Relaxed surfaces of CuGeZnO4 (P4122)

Miller indices refer to the conventional cell with roughly a = 5.8 Å, c = 8.6 Å. A slab's termination, or an adsorbate's site, needn't be the most stable one. Unless it was free, the lattice is the bulk crystal's, which may come from another functional.

A (001) slab with OH added as an adsorbate (8 Cu, 8 Ge, 1 H, 33 O and 8 Zn atoms, net moment 0.8 μB), relaxed in r2SCAN with the first 29 atoms held:
58
Lattice="8.1787 0 0 0 8.1787 0 0 0 22.8044" pbc="T T F"
O 7.387 1.541 6.234
Zn 6.176 0.291 6.604
O 3.235 5.556 6.617
Cu 1.079 1.141 6.741
O 7.045 4.959 6.746
O 3.026 0.815 6.751
Cu 5.104 5.163 6.768
O 5.319 3.14 6.905
O 1.124 7.353 6.896
Ge 7.132 3.202 7.062
Ge 2.917 7.224 7.065
O 5.036 7.199 7.147
O 0.84 3.087 7.179
Zn 4.042 2.066 7.862
Zn 0.002 6.1 7.85
O 3.195 7.12 8.943
O 6.991 7.27 8.939
Ge 1.063 3.045 9.021
O 7.251 3.007 8.954
O 2.896 3.155 8.976
Cu 3.083 5.09 8.967
O 0.916 1.224 9.141
O 5.017 5.319 9.129
Ge 5.159 7.127 9.125
Cu 7.181 1.016 9.169
O 1.058 4.973 9.232
O 5.157 0.871 9.256
Zn 6.078 4.09 10.152
Zn 1.989 8.177 10.153
O 1.081 3.203 11.009
O 4.993 2.863 11.137
O 0.898 6.948 11.116
O 5.127 7.285 11.087
Cu 3.088 3.103 11.162
Ge 1.08 5.121 11.174
O 6.95 0.859 11.304
Ge 5.118 1.044 11.295
O 3.136 1.095 11.341
O 2.93 5.048 11.279
O 7.287 5.14 11.329
Cu 7.149 7.102 11.342
Zn 8.153 1.991 12.289
Zn 4.095 6.106 12.527
O 0.962 5.082 13.04
O 4.856 1.115 13.145
Ge 2.984 0.973 13.238
O 7.034 3.167 13.293
O 7.326 6.83 13.346
O 1.164 0.942 13.39
Ge 7.169 4.977 13.378
Cu 1.03 7.134 13.412
Cu 5.069 3.056 13.483
O 5.333 4.98 13.544
O 2.949 7.364 13.521
O 3.068 2.693 13.948
Zn 1.485 3.664 14.284
O 8.126 4.599 15.163
H 7.565 4.076 15.745

A (001) slab with OH added as an adsorbate (8 Cu, 8 Ge, 1 H, 33 O and 8 Zn atoms, net moment 1 μB), relaxed in r2SCAN with the first 29 atoms held:
58
Lattice="8.1787 0 0 0 8.1787 0 0 0 22.8044" pbc="T T F"
O 7.387 1.541 6.234
Zn 6.176 0.291 6.604
O 3.235 5.556 6.617
Cu 1.079 1.141 6.741
O 7.045 4.959 6.746
O 3.026 0.815 6.751
Cu 5.104 5.163 6.768
O 5.319 3.14 6.905
O 1.124 7.353 6.896
Ge 7.132 3.202 7.062
Ge 2.917 7.224 7.065
O 5.036 7.199 7.147
O 0.84 3.087 7.179
Zn 4.042 2.066 7.862
Zn 0.002 6.1 7.85
O 3.195 7.12 8.943
O 6.991 7.27 8.939
Ge 1.063 3.045 9.021
O 7.251 3.007 8.954
O 2.896 3.155 8.976
Cu 3.083 5.09 8.967
O 0.916 1.224 9.141
O 5.017 5.319 9.129
Ge 5.159 7.127 9.125
Cu 7.181 1.016 9.169
O 1.058 4.973 9.232
O 5.157 0.871 9.256
Zn 6.078 4.09 10.152
Zn 1.989 8.177 10.153
O 1.068 3.183 10.955
O 4.99 2.885 11.137
Cu 3.077 3.096 11.129
O 5.159 7.326 11.113
Ge 1.062 5.109 11.209
O 6.994 0.953 11.349
O 3.183 1.084 11.344
Ge 5.17 1.076 11.262
O 7.224 5.196 11.345
O 0.956 6.935 11.262
O 2.894 5.02 11.405
Cu 7.2 7.197 11.363
Zn 0.018 2.086 12.41
Zn 4.079 6.196 12.449
O 0.784 4.649 13.009
Ge 3.011 1.006 13.206
O 4.934 1.181 13.163
Ge 7.109 5.011 13.23
O 1.239 1.006 13.434
Cu 5.102 3.043 13.481
O 6.93 3.2 13.467
O 5.236 4.921 13.465
O 3.076 7.441 13.6
O 3.281 2.773 13.834
O 7.45 6.63 13.806
Cu 1.149 7.095 13.862
Zn 2.215 4.249 14.209
O 1.788 5.74 15.251
H 2.541 6.149 15.689

A (001) slab (8 Cu, 8 Ge, 32 O and 8 Zn atoms), relaxed in r2SCAN with the first 29 atoms held:
56
Lattice="8.1787 0 0 0 8.1787 0 0 0 22.8044" pbc="T T F"
O 7.387 1.541 6.234
Zn 6.176 0.291 6.604
O 3.235 5.556 6.617
Cu 1.079 1.141 6.741
O 7.045 4.959 6.746
O 3.026 0.815 6.751
Cu 5.104 5.163 6.768
O 5.319 3.14 6.905
O 1.124 7.353 6.896
Ge 7.132 3.202 7.062
Ge 2.917 7.224 7.065
O 5.036 7.199 7.147
O 0.84 3.087 7.179
Zn 4.042 2.066 7.862
Zn 0.002 6.1 7.85
O 3.195 7.12 8.943
O 6.991 7.27 8.939
Ge 1.063 3.045 9.021
O 7.251 3.007 8.954
O 2.896 3.155 8.976
Cu 3.083 5.09 8.967
O 0.916 1.224 9.141
O 5.017 5.319 9.129
Ge 5.159 7.127 9.125
Cu 7.181 1.016 9.169
O 1.058 4.973 9.232
O 5.157 0.871 9.256
Zn 6.078 4.09 10.152
Zn 1.989 8.177 10.153
O 1.068 3.218 11.048
Cu 3.092 3.072 11.134
O 5.148 7.294 11.072
O 5.005 2.865 11.163
Ge 1.07 5.14 11.179
O 0.929 6.948 11.175
O 6.986 0.934 11.328
Ge 5.153 1.044 11.283
Cu 7.173 7.177 11.337
O 3.162 1.081 11.351
O 2.902 4.997 11.366
O 7.284 5.148 11.361
Zn 8.132 2.023 12.443
Zn 4.091 6.167 12.455
O 4.93 1.001 13.125
Ge 3.043 0.887 13.242
Ge 7.006 5.043 13.239
O 0.948 5.069 13.156
O 1.231 0.949 13.399
O 5.213 4.914 13.409
Cu 1.015 7.104 13.536
Cu 5.169 2.947 13.563
O 7.115 3.274 13.552
O 2.956 7.308 13.558
Zn 2.091 3.801 13.698
O 7.324 6.712 13.686
O 3.298 2.548 14.071

A (001) slab (8 Cu, 8 Ge, 32 O and 8 Zn atoms), relaxed in HSE06+D4 with the first 29 atoms held:
56
Lattice="8.1787 0 0 0 8.1787 0 0 0 22.8044" pbc="T T F"
O 7.387 1.541 6.234
Zn 6.176 0.291 6.604
O 3.235 5.556 6.617
Cu 1.079 1.141 6.741
O 7.045 4.959 6.746
O 3.026 0.815 6.751
Cu 5.104 5.163 6.768
O 5.319 3.14 6.905
O 1.124 7.353 6.896
Ge 7.132 3.202 7.062
Ge 2.917 7.224 7.065
O 5.036 7.199 7.147
O 0.84 3.087 7.179
Zn 4.042 2.066 7.862
Zn 0.002 6.1 7.85
O 3.195 7.12 8.943
O 6.991 7.27 8.939
Ge 1.063 3.045 9.021
O 7.251 3.007 8.954
O 2.896 3.155 8.976
Cu 3.083 5.09 8.967
O 0.916 1.224 9.141
O 5.017 5.319 9.129
Ge 5.159 7.127 9.125
Cu 7.181 1.016 9.169
O 1.058 4.973 9.232
O 5.157 0.871 9.256
Zn 6.078 4.09 10.152
Zn 1.989 8.177 10.153
O 1.071 3.218 11.024
O 5.15 7.294 11.046
O 5.008 2.854 11.144
Cu 3.103 3.067 11.097
Ge 1.076 5.136 11.159
O 0.927 6.937 11.156
O 6.98 0.925 11.306
Ge 5.156 1.041 11.252
O 3.171 1.081 11.322
O 2.899 4.988 11.342
O 7.293 5.143 11.335
Cu 7.175 7.173 11.308
Zn 8.129 2.027 12.396
Zn 4.089 6.168 12.417
O 4.929 1 13.083
O 0.95 5.071 13.118
Ge 3.048 0.889 13.194
Ge 7.006 5.046 13.192
O 1.241 0.959 13.345
O 5.222 4.908 13.35
Cu 5.18 2.948 13.512
O 7.129 3.287 13.521
Cu 1.015 7.119 13.484
O 2.955 7.318 13.516
O 7.323 6.711 13.624
Zn 2.063 3.798 13.694
O 3.3 2.557 13.988

A (001) slab with OH added as an adsorbate (8 Cu, 8 Ge, 1 H, 33 O and 8 Zn atoms, net moment 1 μB), relaxed in HSE06+D4 with the first 29 atoms held:
58
Lattice="8.1787 0 0 0 8.1787 0 0 0 22.8044" pbc="T T F"
O 7.387 1.541 6.234
Zn 6.176 0.291 6.604
O 3.235 5.556 6.617
Cu 1.079 1.141 6.741
O 7.045 4.959 6.746
O 3.026 0.815 6.751
Cu 5.104 5.163 6.768
O 5.319 3.14 6.905
O 1.124 7.353 6.896
Ge 7.132 3.202 7.062
Ge 2.917 7.224 7.065
O 5.036 7.199 7.147
O 0.84 3.087 7.179
Zn 4.042 2.066 7.862
Zn 0.002 6.1 7.85
O 3.195 7.12 8.943
O 6.991 7.27 8.939
Ge 1.063 3.045 9.021
O 7.251 3.007 8.954
O 2.896 3.155 8.976
Cu 3.083 5.09 8.967
O 0.916 1.224 9.141
O 5.017 5.319 9.129
Ge 5.159 7.127 9.125
Cu 7.181 1.016 9.169
O 1.058 4.973 9.232
O 5.157 0.871 9.256
Zn 6.078 4.09 10.152
Zn 1.989 8.177 10.153
O 1.067 3.182 10.933
O 4.988 2.875 11.111
Cu 3.079 3.094 11.104
O 5.16 7.329 11.087
Ge 5.172 1.076 11.231
Ge 1.062 5.105 11.184
O 0.956 6.924 11.249
O 6.987 0.945 11.33
O 3.194 1.086 11.321
O 7.227 5.192 11.319
Cu 7.206 7.195 11.348
O 2.886 5.012 11.381
Zn 0.019 2.082 12.374
Zn 4.076 6.193 12.404
O 0.771 4.63 12.971
O 4.94 1.198 13.131
Ge 3.017 1.001 13.166
Ge 7.109 4.999 13.182
O 1.255 1.025 13.401
Cu 5.103 3.041 13.429
O 6.911 3.193 13.432
O 5.237 4.891 13.412
O 3.076 7.446 13.544
O 7.435 6.618 13.738
O 3.296 2.786 13.754
Cu 1.139 7.103 13.81
Zn 2.196 4.235 14.175
O 1.794 5.742 15.201
H 2.541 6.145 15.647

A (001) slab with OH added as an adsorbate (8 Cu, 8 Ge, 1 H, 33 O and 8 Zn atoms, net moment 1 μB), relaxed in HSE06+D4 with the first 29 atoms held:
58
Lattice="8.1787 0 0 0 8.1787 0 0 0 22.8044" pbc="T T F"
O 7.387 1.541 6.234
Zn 6.176 0.291 6.604
O 3.235 5.556 6.617
Cu 1.079 1.141 6.741
O 7.045 4.959 6.746
O 3.026 0.815 6.751
Cu 5.104 5.163 6.768
O 5.319 3.14 6.905
O 1.124 7.353 6.896
Ge 7.132 3.202 7.062
Ge 2.917 7.224 7.065
O 5.036 7.199 7.147
O 0.84 3.087 7.179
Zn 4.042 2.066 7.862
Zn 0.002 6.1 7.85
O 3.195 7.12 8.943
O 6.991 7.27 8.939
Ge 1.063 3.045 9.021
O 7.251 3.007 8.954
O 2.896 3.155 8.976
Cu 3.083 5.09 8.967
O 0.916 1.224 9.141
O 5.017 5.319 9.129
Ge 5.159 7.127 9.125
Cu 7.181 1.016 9.169
O 1.058 4.973 9.232
O 5.157 0.871 9.256
Zn 6.078 4.09 10.152
Zn 1.989 8.177 10.153
O 1.08 3.208 10.987
O 4.996 2.854 11.122
Cu 3.094 3.104 11.132
Ge 1.091 5.119 11.144
O 0.876 6.943 11.09
O 5.144 7.283 11.065
O 6.947 0.84 11.284
Ge 5.121 1.042 11.264
O 3.15 1.091 11.317
O 2.924 5.046 11.281
O 7.287 5.149 11.308
Cu 7.153 7.094 11.292
Zn 8.158 1.983 12.241
Zn 4.101 6.11 12.501
O 0.95 5.093 12.999
O 4.86 1.114 13.107
Ge 2.995 0.974 13.197
O 1.182 0.942 13.333
O 7.059 3.168 13.252
Ge 7.173 4.969 13.315
O 7.312 6.842 13.256
Cu 5.093 3.049 13.44
Cu 1.048 7.153 13.366
O 5.351 4.972 13.493
O 2.96 7.375 13.496
O 3.069 2.698 13.884
Zn 1.488 3.683 14.227
O 8.108 4.648 15.101
H 7.545 4.158 15.703
